Relaxed structures from a DFT study of HCHO adsorbed on Al/Rh-terminated RhAl(110)

They can include metastable forms and reference structures, such as a clean host or a free molecule. Learned potentials proposed many of the starting structures, and made any amorphous part.

A slab (Al32CH2ORh32), relaxed in rev-vdW-DF2 with the first 32 atoms held:
68
Lattice="10.3569 0 0 -3.4523 9.7646 0 0 0 22.5" pbc="T T F"
Rh 0.863 1.221 6
Al 3.452 1.221 6
Rh 6.042 1.221 6
Al 8.631 1.221 6
Al 0 3.662 6
Rh 2.589 3.662 6
Al 5.178 3.662 6
Rh 7.768 3.662 6
Rh -0.863 6.103 6
Al 1.726 6.103 6
Rh 4.315 6.103 6
Al 6.905 6.103 6
Al -1.726 8.544 6
Rh 0.863 8.544 6
Al 3.452 8.544 6
Rh 6.042 8.544 6
Al 0 0 8.114
Rh 2.589 0 8.114
Al 5.178 0 8.114
Rh 7.768 0 8.114
Rh -0.863 2.441 8.114
Al 1.726 2.441 8.114
Rh 4.315 2.441 8.114
Al 6.905 2.441 8.114
Al -1.726 4.882 8.114
Rh 0.863 4.882 8.114
Al 3.452 4.882 8.114
Rh 6.042 4.882 8.114
Rh -2.589 7.324 8.114
Al 0 7.324 8.114
Rh 2.589 7.324 8.114
Al 5.179 7.324 8.114
Rh 0.867 1.208 10.196
Rh 6.014 1.218 10.22
Al 8.625 1.218 10.232
Al -0.006 3.664 10.24
Rh 2.599 3.662 10.175
Al 5.186 3.678 10.244
Rh 7.761 3.66 10.184
Rh -0.874 6.11 10.179
Al 1.724 6.099 10.224
Rh 4.324 6.099 10.182
Al 6.904 6.102 10.245
Al 3.461 8.537 10.244
Rh 6.052 8.539 10.187
Rh 0.862 8.562 10.223
Al 3.452 1.23 10.257
Al -1.72 8.555 10.269
Rh 7.79 0.008 12.237
Rh 9.463 2.44 12.244
Rh 0.845 4.896 12.236
Rh 2.589 7.271 12.23
Rh 2.557 0.118 12.294
Rh 4.238 2.504 12.327
Rh 6.044 4.884 12.26
Rh 7.768 7.313 12.257
Al 0.005 0.004 12.441
Al 6.872 2.437 12.413
Al 1.652 2.507 12.396
Al 8.623 4.867 12.433
Al -0.01 7.309 12.386
Al 5.168 7.325 12.423
Al 3.442 4.873 12.467
Al 1.839 9.645 12.518
O 4.18 0.262 13.94
C 4.349 1.627 14.279
H 5.306 1.782 14.8
H 3.509 1.984 14.89

A slab (Al32CH2ORh32), relaxed in rev-vdW-DF2 with the first 32 atoms held:
68
Lattice="10.3569 0 0 -3.4523 9.7646 0 0 0 22.5" pbc="T T F"
Rh 0.863 1.221 6
Al 3.452 1.221 6
Rh 6.042 1.221 6
Al 8.631 1.221 6
Al 0 3.662 6
Rh 2.589 3.662 6
Al 5.178 3.662 6
Rh 7.768 3.662 6
Rh -0.863 6.103 6
Al 1.726 6.103 6
Rh 4.315 6.103 6
Al 6.905 6.103 6
Al -1.726 8.544 6
Rh 0.863 8.544 6
Al 3.452 8.544 6
Rh 6.042 8.544 6
Al 0 0 8.114
Rh 2.589 0 8.114
Al 5.178 0 8.114
Rh 7.768 0 8.114
Rh -0.863 2.441 8.114
Al 1.726 2.441 8.114
Rh 4.315 2.441 8.114
Al 6.905 2.441 8.114
Al -1.726 4.882 8.114
Rh 0.863 4.882 8.114
Al 3.452 4.882 8.114
Rh 6.042 4.882 8.114
Rh -2.589 7.324 8.114
Al 0 7.324 8.114
Rh 2.589 7.324 8.114
Al 5.179 7.324 8.114
Rh 0.866 1.222 10.187
Rh 6.041 1.207 10.214
Rh 2.607 3.643 10.2
Al 0.007 3.662 10.24
Al 5.18 3.662 10.244
Rh 7.773 3.667 10.176
Rh -0.861 6.104 10.185
Al 1.722 6.084 10.231
Rh 4.32 6.098 10.177
Al 6.91 6.113 10.24
Al -1.729 8.542 10.236
Rh 0.862 8.544 10.194
Al 3.451 8.545 10.246
Rh 6.031 8.556 10.2
Al 3.464 1.23 10.276
Al 8.632 1.216 10.258
Rh -0.862 2.462 12.247
Rh 0.864 4.866 12.248
Rh 6.053 4.918 12.236
Rh -2.584 7.33 12.25
Rh 2.594 7.266 12.211
Rh -0.885 9.745 12.245
Rh 4.368 2.509 12.315
Al 6.926 2.489 12.335
Rh 4.351 9.713 12.273
Al 10.349 0.005 12.443
Al 1.75 2.443 12.441
Al -0.005 7.288 12.442
Al 5.197 7.308 12.433
Al 1.656 9.683 12.439
Al -1.714 4.905 12.451
Al 3.448 4.869 12.455
O 6.028 0.462 13.91
C 5.596 1.818 14.081
H 6.394 2.394 14.595
H 4.709 1.887 14.73

A slab (Al32CH2ORh32), relaxed in rev-vdW-DF2 with the first 32 atoms held:
68
Lattice="10.3569 0 0 -3.4523 9.7646 0 0 0 22.5" pbc="T T F"
Rh 0.863 1.221 6
Al 3.452 1.221 6
Rh 6.042 1.221 6
Al 8.631 1.221 6
Al 0 3.662 6
Rh 2.589 3.662 6
Al 5.178 3.662 6
Rh 7.768 3.662 6
Rh -0.863 6.103 6
Al 1.726 6.103 6
Rh 4.315 6.103 6
Al 6.905 6.103 6
Al -1.726 8.544 6
Rh 0.863 8.544 6
Al 3.452 8.544 6
Rh 6.042 8.544 6
Al 0 0 8.114
Rh 2.589 0 8.114
Al 5.178 0 8.114
Rh 7.768 0 8.114
Rh -0.863 2.441 8.114
Al 1.726 2.441 8.114
Rh 4.315 2.441 8.114
Al 6.905 2.441 8.114
Al -1.726 4.882 8.114
Rh 0.863 4.882 8.114
Al 3.452 4.882 8.114
Rh 6.042 4.882 8.114
Rh -2.589 7.324 8.114
Al 0 7.324 8.114
Rh 2.589 7.324 8.114
Al 5.179 7.324 8.114
Rh 0.853 1.211 10.195
Al 3.438 1.223 10.249
Rh 6.014 1.24 10.167
Al 8.623 1.226 10.227
Al 0.007 3.663 10.24
Rh 2.594 3.659 10.183
Al 5.171 3.674 10.25
Rh 7.764 3.67 10.191
Rh -0.858 6.099 10.152
Al 1.727 6.096 10.24
Rh 4.321 6.115 10.195
Rh 0.854 8.545 10.191
Al 3.445 8.549 10.228
Al 6.913 6.112 10.26
Al -1.732 8.533 10.261
Rh 6.038 8.547 10.255
Rh 7.612 0.11 12.2
Rh 9.488 2.428 12.237
Rh 0.884 4.868 12.245
Rh 2.6 7.333 12.237
Rh 2.55 0.008 12.255
Rh 4.295 2.455 12.259
Rh 6.021 4.917 12.255
Rh -2.441 7.218 12.319
Al 5.104 0.013 12.428
Al 1.713 2.439 12.448
Al 6.868 2.508 12.428
Al -1.68 4.854 12.443
Al 3.45 4.896 12.448
Al 0.042 7.289 12.443
Al 5.186 7.409 12.495
Al 6.827 9.731 12.496
O 6.013 8.566 13.823
C 7.179 7.739 14.208
H 6.828 6.888 14.806
H -2.49 8.352 14.806

A slab (Al32CH2ORh32), relaxed in rev-vdW-DF2 with the first 32 atoms held:
68
Lattice="10.3569 0 0 -3.4523 9.7646 0 0 0 22.5" pbc="T T F"
Rh 0.863 1.221 6
Al 3.452 1.221 6
Rh 6.042 1.221 6
Al 8.631 1.221 6
Al 0 3.662 6
Rh 2.589 3.662 6
Al 5.178 3.662 6
Rh 7.768 3.662 6
Rh -0.863 6.103 6
Al 1.726 6.103 6
Rh 4.315 6.103 6
Al 6.905 6.103 6
Al -1.726 8.544 6
Rh 0.863 8.544 6
Al 3.452 8.544 6
Rh 6.042 8.544 6
Al 0 0 8.114
Rh 2.589 0 8.114
Al 5.178 0 8.114
Rh 7.768 0 8.114
Rh -0.863 2.441 8.114
Al 1.726 2.441 8.114
Rh 4.315 2.441 8.114
Al 6.905 2.441 8.114
Al -1.726 4.882 8.114
Rh 0.863 4.882 8.114
Al 3.452 4.882 8.114
Rh 6.042 4.882 8.114
Rh -2.589 7.324 8.114
Al 0 7.324 8.114
Rh 2.589 7.324 8.114
Al 5.179 7.324 8.114
Al 3.475 1.249 10.226
Rh 6.048 1.218 10.189
Al 8.636 1.222 10.235
Al 0 3.656 10.235
Rh 2.585 3.662 10.191
Al 5.181 3.668 10.246
Rh 7.754 3.671 10.168
Rh -0.858 6.098 10.189
Al 1.734 6.105 10.243
Rh 4.325 6.096 10.184
Al 6.9 6.099 10.246
Al -1.745 8.513 10.226
Al 3.453 8.536 10.243
Rh 6.04 8.549 10.191
Rh 0.841 8.56 10.198
Rh 0.907 1.189 10.255
Rh 4.308 2.446 12.24
Rh 9.441 2.479 12.21
Rh 2.612 7.308 12.24
Rh 7.761 7.329 12.24
Rh 0.872 4.879 12.252
Rh 6.043 4.881 12.262
Rh -0.756 9.689 12.284
Rh 4.322 9.758 12.252
Al 6.889 2.443 12.44
Al 8.624 4.896 12.44
Al 0.044 7.282 12.434
Al 1.78 9.737 12.434
Al 10.312 0.034 12.488
Al 1.68 2.472 12.487
Al 3.463 4.883 12.46
Al 5.182 7.313 12.46
O 1.355 0.875 13.769
C 2.393 0.141 14.351
H 3.126 0.764 14.872
H -1.401 9.009 14.875

A slab (Al32CH2ORh32), relaxed in rev-vdW-DF2 with the first 32 atoms held:
68
Lattice="10.3569 0 0 -3.4523 9.7646 0 0 0 22.5" pbc="T T F"
Rh 0.863 1.221 6
Al 3.452 1.221 6
Rh 6.042 1.221 6
Al 8.631 1.221 6
Al 0 3.662 6
Rh 2.589 3.662 6
Al 5.178 3.662 6
Rh 7.768 3.662 6
Rh -0.863 6.103 6
Al 1.726 6.103 6
Rh 4.315 6.103 6
Al 6.905 6.103 6
Al -1.726 8.544 6
Rh 0.863 8.544 6
Al 3.452 8.544 6
Rh 6.042 8.544 6
Al 0 0 8.114
Rh 2.589 0 8.114
Al 5.178 0 8.114
Rh 7.768 0 8.114
Rh -0.863 2.441 8.114
Al 1.726 2.441 8.114
Rh 4.315 2.441 8.114
Al 6.905 2.441 8.114
Al -1.726 4.882 8.114
Rh 0.863 4.882 8.114
Al 3.452 4.882 8.114
Rh 6.042 4.882 8.114
Rh -2.589 7.324 8.114
Al 0 7.324 8.114
Rh 2.589 7.324 8.114
Al 5.179 7.324 8.114
Rh 0.864 1.216 10.192
Al 3.452 1.229 10.243
Rh 6.064 1.205 10.199
Al 8.65 1.252 10.227
Al 0.005 3.666 10.246
Rh 2.58 3.668 10.184
Al 5.17 3.66 10.243
Rh 7.763 3.666 10.189
Rh -0.85 6.094 10.168
Al 1.724 6.097 10.246
Rh 4.32 6.103 10.191
Al 6.904 6.109 10.235
Al -1.731 8.542 10.235
Rh 0.857 8.547 10.189
Al 3.43 8.516 10.227
Rh 5.997 8.576 10.255
Rh -0.856 2.437 12.24
Rh 4.293 2.457 12.24
Rh -2.537 7.287 12.21
Rh 2.597 7.319 12.24
Rh 2.583 0.007 12.252
Rh 7.662 0.077 12.285
Rh 0.862 4.884 12.262
Rh 6.033 4.886 12.252
Al 5.125 0.027 12.434
Al 6.861 2.484 12.434
Al -1.719 4.869 12.441
Al 0.015 7.321 12.441
Al 1.723 2.452 12.46
Al 3.442 4.882 12.46
Al 5.225 7.293 12.488
Al -3.407 9.732 12.488
O 5.55 8.897 13.772
C 4.515 9.634 14.355
H 8.312 0.769 14.873
H 3.783 9.014 14.879
